Relaxed crystal structures

FeSnO3(OH) (Pmc21), relaxed in r2SCAN+U:
{"group": "Pmc2_1", "cell": {"a": 3.146, "b": 4.875, "c": 9.888}, "sites": [["Fe", "2a", 0, 0.2023, 0], ["Sn", "2b", 0.5, 0.2983, 0.2859], ["O", "2a", 0, 0.1096, 0.3753], ["O", "2a", 0, 0.4971, 0.1712], ["O", "2b", 0.5, 0.0621, 0.1175], ["O", "2b", 0.5, 0.3856, 0.9137], ["H", "2a", 0, 0.3044, 0.6607]]}

FeO(OH) (I41md), relaxed in r2SCAN+U:
{"group": "I4_1md", "cell": {"a": 6.179, "c": 8.357}, "sites": [["Fe", "8b", 0, 0.2336, 0], ["O", "8b", 0, 0.2151, 0.7418], ["O", "8b", 0, 0.2859, 0.2246], ["H", "8b", 0, 0.3259, 0.6602]]}

FeO(OH) (Cc), relaxed in r2SCAN+U:
{"group": "Cc", "cell": {"a": 6.969, "b": 7.115, "c": 5.993, "beta": 135.15}, "sites": [["Fe", "4a", 0, 0.1013, 0], ["O", "4a", 0.8624, 0.0335, 0.1556], ["O", "4a", 0.3846, 0.1404, 0.3424], ["H", "4a", 0.5302, 0.0572, 0.4056]]}
